Relaxed surfaces of IrRu3Bi4O14 (R-3m)

Miller indices refer to the conventional cell with roughly a = 7.3 Å, c = 17.9 Å. A slab's termination, or an adsorbate's site, needn't be the most stable one. Unless it was free, the lattice is the bulk crystal's, which may come from another functional.

A (10-11) slab (16 Bi, 4 Ir, 56 O and 12 Ru atoms), relaxed in r2SCAN with the first 36 atoms held:
88
Lattice="7.3283 0 0 -0.0003 12.5727 0 0 0 24.941" pbc="T T F"
O 3.664 2.499 10.781
O 2.168 5.039 10.767
O 5.174 5.05 10.767
O 0 8.785 10.781
O 1.51 11.336 10.767
O 5.832 11.326 10.767
Ir 0 0 11.251
Bi 3.664 0 11.251
Ru 1.832 3.143 11.251
Ru 5.496 3.143 11.251
Bi 0 6.286 11.251
Ir 3.664 6.286 11.251
Ru 1.832 9.43 11.251
Ru 5.496 9.43 11.251
O 1.496 1.247 11.735
O 5.818 1.236 11.735
O 0 3.787 11.72
O 2.154 7.523 11.735
O 5.16 7.533 11.735
O 3.664 10.074 11.72
O 2.179 3.359 13.207
O 5.151 3.366 13.206
O 3.674 5.917 13.223
O 5.843 9.645 13.207
O 1.486 9.652 13.206
O 0.01 12.204 13.223
O 3.661 0.029 13.489
O 7.325 6.315 13.489
Bi 1.832 1.068 14.239
Bi 5.496 1.068 14.239
Bi 0 4.211 14.239
Ru 3.664 4.211 14.239
Bi 1.832 7.354 14.239
Bi 5.496 7.354 14.239
Ru 0 10.497 14.239
Bi 3.664 10.497 14.239
O 5.864 1.341 7.24
O 2.2 7.627 7.24
O 1.398 1.203 7.263
O 0.091 3.724 7.272
O 5.062 7.489 7.263
O 3.755 10.011 7.272
O 3.665 4.192 7.472
O 0 10.478 7.472
Bi 3.999 2.134 8.214
Ru 7.323 2.08 8.163
Bi 1.732 4.944 8.231
Bi 5.31 5.488 8.196
Bi 0.335 8.42 8.214
Ru 3.659 8.366 8.163
Bi 5.396 11.231 8.231
Bi 1.646 11.774 8.196
O 3.669 0.003 9.072
O 0.004 6.289 9.072
O 0.05 0.357 9.291
O 5.826 2.853 9.344
O 1.467 2.989 9.323
O 3.714 6.643 9.291
O 2.162 9.139 9.344
O 5.131 9.276 9.323
O 3.649 2.449 15.183
O 2.132 5.064 15.177
O 5.2 5.079 15.189
O 7.313 8.735 15.183
O 1.535 11.365 15.189
O 5.796 11.35 15.177
O 0 2.103 15.311
O 3.664 8.389 15.311
O 0.007 4.711 16.601
O 3.671 10.997 16.601
O 2.118 0.936 16.743
O 5.782 7.222 16.743
O 5.228 0.939 16.753
O 1.563 7.226 16.753
Ir 3.674 2.245 17.116
Ru 1.87 5.235 17.065
Ru 5.478 5.235 17.073
Ir 0.01 8.531 17.115
Ru 1.814 11.521 17.073
Ru 5.534 11.522 17.066
Bi 0.008 1.913 17.401
Bi 3.672 8.199 17.401
O 2.205 3.444 17.584
O 5.131 3.442 17.608
O 3.672 5.914 17.552
O 1.467 9.728 17.608
O 5.869 9.73 17.584
O 0.007 12.2 17.552

A (0001) slab (8 Bi, 2 Ir, 28 O and 6 Ru atoms, net moment 1.1 μB), relaxed in r2SCAN with the first 18 atoms held:
44
Lattice="7.3279 0 0 -3.6639 6.3466 0 0 0 24.806" pbc="T T F"
O 3.664 0.401 10.746
O 2.177 2.974 10.753
O 5.151 2.974 10.753
Ru 1.832 1.058 11.201
Ru 5.496 1.058 11.201
Bi 0 4.231 11.201
Ru 3.664 4.231 11.201
O -2.177 5.488 11.65
O 2.177 5.488 11.65
O 0 1.715 11.656
O 2.158 1.258 13.15
O 5.17 1.258 13.15
O 3.664 3.859 13.159
O 0 4.227 13.435
Bi 0 2.116 14.161
Ir 3.664 2.116 14.161
Bi -1.832 5.289 14.161
Bi 1.832 5.289 14.161
O 0 1.537 7.223
O -2.145 5.411 7.346
O 2.145 5.411 7.346
O 3.664 2.338 7.373
Ir 0 0.028 8.228
Bi 3.664 0.136 8.234
Bi -1.934 3.373 8.161
Bi 1.934 3.373 8.161
O 0 4.41 9.026
O 3.664 4.549 9.237
O 1.522 0.768 9.305
O 5.806 0.768 9.305
O 3.664 0.35 15.099
O 2.129 3.005 15.085
O 5.199 3.005 15.085
O 3.664 6.326 15.224
O 0 2.582 16.557
O -1.551 5.127 16.665
O 1.551 5.127 16.665
Ru 3.664 0.138 17.01
Ru 1.863 3.12 16.98
Ru 5.465 3.12 16.98
Bi 3.664 6.053 17.3
O 2.247 1.312 17.473
O 5.081 1.312 17.473
O 3.664 3.808 17.493

A (20-25) slab (24 Bi, 6 Ir, 84 O and 18 Ru atoms, net moment 0.8 μB), relaxed in r2SCAN with the first 48 atoms held:
132
Lattice="7.3283 0 0 3.6635 15.876 0 0 0 28.5134" pbc="T T F"
O 5.841 12.022 11.818
O 8.813 12.028 11.814
O 3.674 6.225 11.963
O 7.325 6.693 12.059
O 1.496 1.337 12.342
O 5.818 1.328 12.346
Ir 0 0 12.363
Bi 3.664 0 12.363
Bi 1.832 7.938 12.363
Bi 5.496 7.938 12.363
O 5.174 14.548 12.38
O 9.496 14.539 12.384
O 3.667 9.183 12.667
O 7.318 9.651 12.763
O 2.179 3.848 12.911
O 5.151 3.854 12.907
O 3.663 12.19 13.353
Ru 3.664 5.026 13.546
Bi 7.328 5.026 13.546
Ru 5.496 12.964 13.546
Ru 9.16 12.964 13.546
O 7.328 13.738 13.738
O 2.177 6.198 14.184
O 5.149 6.204 14.181
O 7.338 0.401 14.329
O 3.661 0.869 14.425
Bi 1.832 2.114 14.729
Bi 5.496 2.114 14.729
O 5.832 8.715 14.75
O 8.838 8.724 14.746
Bi 3.664 10.052 14.729
Ir 7.328 10.052 14.729
O 5.818 11.38 14.712
O 8.824 11.389 14.708
O 7.331 3.359 15.033
O 3.654 3.827 15.129
O 5.15 13.906 15.274
O 9.507 13.9 15.277
O 7.328 6.366 15.72
Ru 1.832 7.14 15.912
Ru 5.496 7.14 15.912
Ru 3.663 15.078 15.912
Bi 7.327 15.078 15.912
O 3.664 7.914 16.105
O 1.485 0.38 16.547
O 5.841 0.374 16.551
O 7.338 10.453 16.695
O 3.66 10.921 16.792
O 7.353 2.019 7.305
O 3.556 2.468 7.271
Bi 3.959 11.351 7.463
O 8.559 13.034 7.644
Bi 1.901 3.846 7.691
O 5.871 10.22 7.677
O 8.681 10.257 7.725
O 5.701 12.762 7.709
Bi 5.47 3.736 7.771
Ir 7.327 11.606 7.799
O 7.226 5.103 7.872
O 3.683 5.278 8.064
O 9.63 15.585 8.192
O 5.223 15.625 8.29
Ru 7.316 0.883 8.741
O 3.677 9.437 8.725
Bi 3.452 0.955 8.758
O 7.336 8.065 8.843
Ru 5.543 8.754 8.937
Ru 9.108 8.826 8.906
O 3.526 12.232 9.313
O 1.555 2.13 9.371
O 5.893 2.125 9.424
Bi 9.154 13.898 9.572
O 7.336 12.089 9.657
Bi 5.41 13.89 9.714
Bi 7.34 5.915 9.822
O 2.203 7.166 9.938
O 2.147 4.513 9.98
O 5.179 4.49 9.996
Ir 3.674 5.81 9.989
O 5.156 7.131 9.974
O 7.276 14.9 10.238
O 3.698 15.617 10.422
O 5.812 9.658 10.565
O 8.857 9.712 10.579
O 3.662 2.164 10.983
Ru 1.823 2.947 11.202
Ru 5.509 2.922 11.199
Ru 7.305 10.857 11.18
Bi 3.572 11.066 11.272
O 7.332 3.649 11.409
O 2.204 2.872 17.083
O 5.201 2.934 17.075
Ir 3.675 4.247 17.068
Bi 7.265 4.214 17.147
O 2.15 5.591 17.135
O 5.196 5.584 17.133
Bi 5.53 12.153 17.064
Bi 9.129 12.157 17.068
O 3.638 13.786 17.424
O 5.782 8.105 17.635
O 8.847 8.088 17.635
O 7.334 13.591 17.712
O 3.674 0.494 18.114
Ru 1.831 1.313 18.234
Bi 3.698 9.085 18.247
Ru 5.505 1.338 18.284
Ru 7.318 9.2 18.324
O 7.358 2.133 18.516
O 5.792 10.397 18.869
O 8.852 10.391 18.886
O 3.672 4.753 18.973
Ir 3.669 14.291 19.31
O 5.147 15.597 19.323
O 9.488 15.573 19.324
O 7.304 4.786 19.363
Bi 1.796 6.379 19.428
O 5.208 12.987 19.354
O 9.454 12.981 19.375
Bi 5.465 6.309 19.544
Bi 7.349 14.641 19.539
O 5.011 2.354 19.821
O 3.647 7.518 19.821
O 7.318 7.984 19.789
O 2.235 2.291 19.934
Ru 3.718 3.594 20.454
Ru 5.496 11.447 20.468
Ru 9.154 11.434 20.467
Bi 7.726 3.167 20.646
O 3.666 11.019 20.605
O 7.328 11.774 20.811
O 2.11 4.533 21.115
O 4.971 4.732 21.203

A (10-14) slab (24 Bi, 6 Ir, 84 O and 18 Ru atoms), relaxed in r2SCAN with the first 44 atoms held:
132
Lattice="7.3283 0 0 -0.0011 20.6535 0 0 0 23.9183" pbc="T T F"
O 0.01 0.841 10.882
O 3.661 1.319 10.868
Bi 1.832 2.6 10.878
Bi 5.496 2.6 10.878
O 0.003 3.881 10.889
O 3.654 4.359 10.875
O -0.001 6.966 10.868
Ru 1.832 7.763 10.878
Ru 5.496 7.763 10.878
O 3.664 8.561 10.889
O 0.01 11.167 10.882
O 3.66 11.646 10.868
Bi 1.831 12.927 10.878
Bi 5.495 12.927 10.878
O 0.002 14.208 10.889
O 3.653 14.686 10.875
O -0.001 17.293 10.868
Ru 1.831 18.09 10.878
Ru 5.495 18.09 10.878
O 3.663 18.887 10.889
O 1.486 9.076 12.344
O 5.843 9.072 12.349
O 1.486 19.403 12.344
O 5.842 19.398 12.349
O 2.154 6.488 12.377
O 5.16 6.497 12.371
O 2.153 16.815 12.377
O 5.159 16.824 12.371
Ru 0 0.037 12.697
Bi 3.664 0.037 12.697
Bi 0 5.2 12.697
Ir 3.664 5.2 12.697
Ru -0.001 10.363 12.697
Bi 3.663 10.363 12.697
Bi -0.001 15.527 12.697
Ir 3.663 15.527 12.697
O 1.485 1.328 13.046
O 2.168 3.903 13.024
O 5.174 3.912 13.018
O 1.484 11.655 13.046
O 2.167 14.23 13.024
O 5.173 14.238 13.018
O 5.841 1.324 13.05
O 5.841 11.65 13.05
Bi 1.361 8.312 6.396
Bi 1.36 18.639 6.396
O 7.296 2.971 7.135
O 0.163 9.805 7.113
O 7.295 13.298 7.135
O 0.163 20.132 7.113
O 3.643 2.091 7.177
O 3.915 5.743 7.233
O 3.643 12.418 7.177
O 3.915 16.07 7.233
O 0.215 6.823 7.316
Bi 5.169 7.486 7.34
O 0.214 17.15 7.316
Bi 5.169 17.812 7.34
Ru 1.798 2.529 7.373
Ru 5.469 2.559 7.419
O 3.248 8.651 7.356
Ru 1.798 12.856 7.373
Ru 5.468 12.886 7.419
O 3.247 18.977 7.356
O 2.143 3.9 8.68
O 2.142 14.227 8.68
O 1.512 1.286 8.812
O 5.81 1.273 8.784
O 5.17 3.824 8.81
O 1.511 11.613 8.812
O 5.81 11.6 8.784
O 5.169 14.15 8.81
Ir 7.319 0.023 9.048
Ru 3.683 5.123 9.028
Bi 0.246 5.465 9.014
Ir 7.318 10.35 9.048
Ru 3.683 15.449 9.028
Bi 0.246 15.791 9.014
Bi 3.52 10.066 9.061
Bi 3.519 20.393 9.061
O 5.15 6.511 9.336
O 5.794 8.982 9.277
O 5.149 16.838 9.336
O 5.793 19.309 9.277
O 2.189 6.362 9.518
O 1.506 9.11 9.481
O 2.188 16.689 9.518
O 1.505 19.436 9.481
Ru 1.848 2.613 14.505
Ru 5.496 2.672 14.497
O 0.025 3.531 14.546
O 3.647 6.068 14.46
O 7.268 9.474 14.487
Ru 1.847 12.939 14.505
Ru 5.496 12.998 14.497
O 0.024 13.857 14.546
O 3.646 16.395 14.46
O 7.267 19.801 14.487
O 3.69 1.759 14.555
O 3.689 12.086 14.555
O 7.306 6.356 14.882
Bi 1.78 7.844 14.926
Bi 5.469 7.808 14.911
O 3.653 9.282 14.867
O 7.305 16.682 14.882
Bi 5.468 18.134 14.911
Bi 1.78 18.171 14.926
O 3.653 19.608 14.867
O 5.002 3.951 15.801
O 5.001 14.278 15.801
O 1.315 1.458 15.91
O 1.314 11.785 15.91
O 5.856 1.401 15.966
O 2.213 3.923 15.952
O 5.856 11.727 15.966
O 2.212 14.249 15.952
Ru 3.695 5.263 16.141
Ru 3.695 15.59 16.141
Ir 0.045 0.103 16.174
Ir 0.044 10.43 16.174
Bi 4 0.352 16.421
Bi 0.335 4.92 16.406
Bi 4 10.679 16.421
Bi 0.335 15.247 16.406
O 2.103 6.347 16.606
O 1.343 9.118 16.629
O 5.769 9.281 16.577
O 2.102 16.674 16.606
O 1.342 19.445 16.629
O 5.768 19.607 16.577
O 4.938 6.544 16.659
O 4.938 16.871 16.659
